Relaxed structures: Fm-3m ScS(100) on Fm-3m SrO(100)

5 cells of ScS(100) on 5 of SrO(100), with [03-1] along [01-3]; the film is strained by −1.1% and −1.1% in the plane and +0.5% along its normal. The learned potential PET-MAD placed the film on the substrate, for up to three pairs of terminations. DFT then relaxed up to 6 Å on each side of the interface, with the rest of the substrate held and the rest of the film rigid, and the same atoms of each slab alone.

The interface (35 O, 25 S, 25 Sc and 35 Sr atoms), relaxed in r2SCAN+rVV10:
120
Lattice="3.6408 7.2816 0 -7.2816 3.6408 0 0 0 43.2" pbc="T T F"
Sr 0 0 6.967
O -1.821 1.816 7.038
Sr -3.641 3.641 6.967
Sr 0 3.641 6.967
O -5.462 5.457 7.038
O -1.822 5.457 7.038
O 1.819 5.457 7.038
Sr -3.641 7.282 6.967
Sr 0 7.282 6.967
O -1.822 9.098 7.038
O -0.001 0.001 9.518
Sr -1.82 1.822 9.517
O -3.642 3.642 9.518
O -0.001 3.642 9.518
Sr -5.461 5.463 9.517
Sr -1.82 5.463 9.517
Sr 1.821 5.463 9.517
O -3.642 7.283 9.518
O -0.001 7.283 9.518
Sr -1.82 9.104 9.517
Sr 0 0 12.099
O -1.82 1.82 12.099
Sr -3.641 3.641 12.099
Sr 0 3.641 12.099
O -5.461 5.461 12.099
O -1.82 5.461 12.099
O 1.82 5.461 12.099
Sr -3.641 7.282 12.099
Sr 0 7.282 12.099
O -1.82 9.102 12.099
O 0 0 14.673
Sr -1.82 1.82 14.673
O -3.641 3.641 14.673
O 0 3.641 14.673
Sr -5.461 5.461 14.673
Sr -1.82 5.461 14.673
Sr 1.82 5.461 14.673
O -3.641 7.282 14.673
O 0 7.282 14.673
Sr -1.82 9.102 14.673
Sr 0 0 17.247
O -1.82 1.82 17.247
Sr -3.641 3.641 17.247
Sr 0 3.641 17.247
O -5.461 5.461 17.247
O -1.82 5.461 17.247
O 1.82 5.461 17.247
Sr -3.641 7.282 17.247
Sr 0 7.282 17.247
O -1.82 9.102 17.247
Sr -1.826 1.814 19.821
Sr -5.459 5.461 19.753
Sr -1.812 5.467 19.821
Sr 1.816 5.468 19.821
O 0.002 7.281 19.799
Sr -1.812 9.094 19.821
O 0.042 3.601 19.867
O -7.241 3.68 19.867
O -3.679 3.679 19.866
O -3.678 7.241 19.866
O -1.831 1.837 22.236
O -1.801 5.442 22.234
O 1.842 5.474 22.235
O -1.835 9.086 22.235
Sr -3.581 3.592 22.43
Sr -0.053 3.687 22.431
Sr 3.597 7.225 22.431
Sr -3.59 7.337 22.431
Sr 0.003 7.28 22.427
O -5.451 5.457 23.093
Sc -5.445 5.454 25.047
S -0.71 2.184 25.535
S -2.891 5.08 25.533
S -5.068 8.003 25.534
S -2.171 10.184 25.534
S 0.021 7.272 25.552
Sc -3.259 2.544 25.939
Sc -0.339 4.72 25.942
Sc 2.574 6.912 25.941
Sc -2.531 7.633 25.94
Sc -0.719 2.175 28.206
Sc -2.879 5.088 28.204
S -5.44 5.452 28.242
Sc 0.021 7.272 28.247
Sc -5.075 8.013 28.205
Sc -2.162 10.172 28.205
S -3.265 2.545 28.381
S -0.333 4.718 28.383
S 2.576 6.918 28.382
S -2.533 7.627 28.382
S -0.707 2.176 30.919
Sc -3.255 2.54 30.919
S -5.804 2.904 30.919
Sc -0.342 4.725 30.919
S -2.891 5.089 30.919
Sc -5.44 5.453 30.919
Sc 2.57 6.909 30.919
S 0.022 7.273 30.919
Sc -2.527 7.637 30.919
S -5.075 8.001 30.919
S -3.257 2.534 33.465
S -0.344 4.719 33.465
S -5.442 5.447 33.465
S 2.568 6.903 33.465
S -2.529 7.631 33.465
Sc -0.707 2.171 33.554
Sc -2.891 5.083 33.554
Sc 0.021 7.268 33.554
Sc -5.076 7.996 33.554
Sc -2.163 10.18 33.554
Sc -3.257 2.536 35.93
Sc -0.344 4.721 35.93
Sc -5.441 5.449 35.93
Sc 2.569 6.905 35.93
Sc -2.529 7.633 35.93
S -0.709 2.172 36.254
S -2.893 5.084 36.254
S 0.02 7.269 36.254
S -5.077 7.997 36.254
S -2.165 10.181 36.254

The strained slab of Fm-3m ScS(100) alone (25 S and 25 Sc atoms), relaxed in r2SCAN+rVV10:
50
Lattice="3.6408 7.2816 0 -7.2816 3.6408 0 0 0 24" pbc="T T F"
S -0.703 2.175 6.627
S -5.8 2.904 6.626
S -2.887 5.088 6.626
S 0.026 7.273 6.627
S -5.071 8.001 6.626
Sc -3.251 2.539 6.971
Sc -0.339 4.724 6.971
Sc -5.436 5.452 6.971
Sc 2.574 6.908 6.971
Sc -2.523 7.637 6.971
Sc -0.702 2.175 9.311
Sc -5.799 2.904 9.311
Sc -2.887 5.089 9.311
Sc 0.026 7.273 9.311
Sc -5.071 8.001 9.311
S -3.251 2.54 9.444
S -0.338 4.725 9.444
S -5.435 5.453 9.444
S 2.575 6.909 9.444
S -2.522 7.637 9.444
S -0.702 2.179 12.005
Sc -3.251 2.543 12.005
S -5.799 2.907 12.005
Sc -0.338 4.728 12.005
S -2.887 5.092 12.005
Sc -5.435 5.456 12.005
Sc 2.575 6.912 12.005
S 0.026 7.276 12.005
Sc -2.522 7.64 12.005
S -5.071 8.004 12.005
Sc -0.702 2.174 14.64
S -3.253 2.537 14.552
Sc -5.799 2.902 14.64
S -0.34 4.722 14.552
Sc -2.887 5.086 14.64
S -5.437 5.45 14.552
S 2.573 6.906 14.552
Sc 0.026 7.271 14.64
S -2.524 7.634 14.552
Sc -5.071 7.999 14.64
Sc -3.252 2.539 17.017
Sc -0.339 4.724 17.017
Sc -5.437 5.452 17.017
Sc 2.573 6.908 17.017
Sc -2.524 7.636 17.017
S -0.704 2.175 17.34
S -5.801 2.903 17.34
S -2.888 5.087 17.34
S 0.024 7.272 17.34
S -5.073 8 17.34
